Relaxed structures: In4Se3S

In In4Se3S, one Se atom in 18 (site 3 of 3) was replaced by As or Bi. All runs used one cell of 48 atoms, in which the atoms and the lattice relaxed.

In4Se3S (P63mc), relaxed in HSE06+D3(BJ):
{"group": "P6_3mc", "cell": {"a": 3.946, "c": 32.6}, "sites": [["In", "2a", 0, 0, 0.0828], ["In", "2a", 0, 0, 0.4979], ["In", "2b", "1/3", "2/3", 0.745], ["In", "2b", "1/3", "2/3", 0.8297], ["S", "2b", "1/3", "2/3", 0.6164], ["Se", "2a", 0, 0, 0.2058], ["Se", "2a", 0, 0, 0.3691], ["Se", "2b", "1/3", "2/3", 0.4585]]}

As substituting for Se (site 3 of 3) in In4Se3S (P63mc), 1 in 18, spin-polarized, relaxed in r2SCAN+D3(BJ):
{"group": "P31m", "cell": {"a": 6.934, "c": 33.062}, "sites": [["As", "1a", 0, 0, 0.0425], ["In", "1a", 0, 0, 0.6723], ["In", "1a", 0, 0, 0.7565], ["In", "2b", "1/3", "2/3", 0.6723], ["In", "2b", "1/3", "2/3", 0.7566], ["In", "3c", 0, 0.3232, 0.0042], ["In", "3c", 0, 0.3333, 0.4166], ["In", "3c", 0, 0.3333, 0.501], ["In", "3c", 0, 0.3344, 0.9195], ["In", "3c", 0, 0.6664, 0.1682], ["In", "3c", 0, 0.6667, 0.2525], ["S", "1a", 0, 0, 0.8864], ["S", "2b", "1/3", "2/3", 0.8859], ["S", "3c", 0, 0.6667, 0.3838], ["Se", "2b", "1/3", "2/3", 0.0392], ["Se", "3c", 0, 0.3326, 0.13], ["Se", "3c", 0, 0.3333, 0.7948], ["Se", "3c", 0, 0.3334, 0.6337], ["Se", "3c", 0, 0.3334, 0.2909], ["Se", "3c", 0, "2/3", 0.5395]]}

As substituting for Se (site 3 of 3) in In4Se3S (P63mc), 1 in 18, spin-polarized, relaxed in rVV10:
{"group": "P31m", "cell": {"a": 7.081, "c": 32.981}, "sites": [["As", "1a", 0, 0, 0.0449], ["In", "1a", 0, 0, 0.6708], ["In", "1a", 0, 0, 0.7568], ["In", "2b", "1/3", "2/3", 0.6707], ["In", "2b", "1/3", "2/3", 0.7567], ["In", "3c", 0, 0.3211, 0.0047], ["In", "3c", 0, 0.3333, 0.4161], ["In", "3c", 0, 0.3333, 0.5023], ["In", "3c", 0, 0.3344, 0.9182], ["In", "3c", 0, 0.6664, 0.1679], ["In", "3c", 0, 0.6668, 0.2539], ["S", "1a", 0, 0, 0.8843], ["S", "2b", "1/3", "2/3", 0.8839], ["S", "3c", 0, 0.6667, 0.3828], ["Se", "2b", "1/3", "2/3", 0.0403], ["Se", "3c", 0, 0.3325, 0.1287], ["Se", "3c", 0, 0.3333, 0.6313], ["Se", "3c", 0, 0.3335, 0.2932], ["Se", "3c", 0, 0.3336, 0.7957], ["Se", "3c", 0, 0.6667, 0.5416]]}

Bi substituting for Se (site 3 of 3) in In4Se3S (P63mc), 1 in 18, relaxed in r2SCAN+D3(BJ):
{"group": "P31m", "cell": {"a": 6.914, "c": 33.712}, "sites": [["Bi", "1a", 0, 0, 0.0515], ["In", "1a", 0, 0, 0.6705], ["In", "1a", 0, 0, 0.7531], ["In", "2b", "1/3", "2/3", 0.6705], ["In", "2b", "1/3", "2/3", 0.7531], ["In", "3c", 0, 0.3232, 0.9972], ["In", "3c", 0, "1/3", 0.419], ["In", "3c", 0, 0.3333, 0.5018], ["In", "3c", 0, 0.3341, 0.9144], ["In", "3c", 0, 0.6672, 0.2571], ["In", "3c", 0, 0.6679, 0.1745], ["S", "1a", 0, 0, 0.8818], ["S", "2b", "1/3", "2/3", 0.8815], ["S", "3c", 0, 0.6667, 0.3865], ["Se", "2b", "1/3", "2/3", 0.0344], ["Se", "3c", 0, 0.3333, 0.6324], ["Se", "3c", 0, 0.3334, 0.7907], ["Se", "3c", 0, 0.3338, 0.295], ["Se", "3c", 0, 0.3349, 0.1364], ["Se", "3c", 0, 0.6667, 0.5396]]}

Bi substituting for Se (site 3 of 3) in In4Se3S (P63mc), 1 in 18, relaxed in rVV10:
{"group": "P31m", "cell": {"a": 7.099, "c": 33.222}, "sites": [["Bi", "1a", 0, 0, 0.0522], ["In", "1a", 0, 0, 0.6696], ["In", "1a", 0, 0, 0.7549], ["In", "2b", "1/3", "2/3", 0.6695], ["In", "2b", "1/3", "2/3", 0.7549], ["In", "3c", 0, 0.3286, 0.0004], ["In", "3c", 0, 0.3333, 0.4174], ["In", "3c", 0, "1/3", 0.503], ["In", "3c", 0, 0.3349, 0.9146], ["In", "3c", 0, 0.6674, 0.1714], ["In", "3c", 0, 0.6674, 0.2569], ["S", "1a", 0, 0, 0.8817], ["S", "2b", "1/3", "2/3", 0.8808], ["S", "3c", 0, 0.6667, 0.3845], ["Se", "2b", "1/3", "2/3", 0.0374], ["Se", "3c", 0, 0.3334, 0.6306], ["Se", "3c", 0, 0.3334, 0.7934], ["Se", "3c", 0, 0.3339, 0.1323], ["Se", "3c", 0, 0.3341, 0.2956], ["Se", "3c", 0, 0.6667, 0.5418]]}

Bi substituting for Se (site 3 of 3) in In4Se3S (P63mc), 1 in 18, relaxed in HSE06+D3(BJ):
{"group": "P31m", "cell": {"a": 6.835, "c": 32.864}, "sites": [["Bi", "1a", 0, 0, 0.0542], ["In", "1a", 0, 0, 0.6693], ["In", "1a", 0, 0, 0.7533], ["In", "2b", "1/3", "2/3", 0.6693], ["In", "2b", "1/3", "2/3", 0.7533], ["In", "3c", 0, 0.3238, 0.9983], ["In", "3c", 0, 0.3333, 0.4184], ["In", "3c", 0, 0.3333, 0.5026], ["In", "3c", 0, 0.3344, 0.9141], ["In", "3c", 0, 0.6677, 0.2575], ["In", "3c", 0, 0.6689, 0.1735], ["S", "1a", 0, 0, 0.8808], ["S", "2b", "1/3", "2/3", 0.8803], ["S", "3c", 0, 0.6667, 0.385], ["Se", "2b", "1/3", "2/3", 0.0372], ["Se", "3c", 0, 0.3333, 0.7921], ["Se", "3c", 0, 0.3334, 0.6302], ["Se", "3c", 0, 0.3342, 0.2964], ["Se", "3c", 0, 0.336, 0.1341], ["Se", "3c", 0, 0.6667, 0.5416]]}
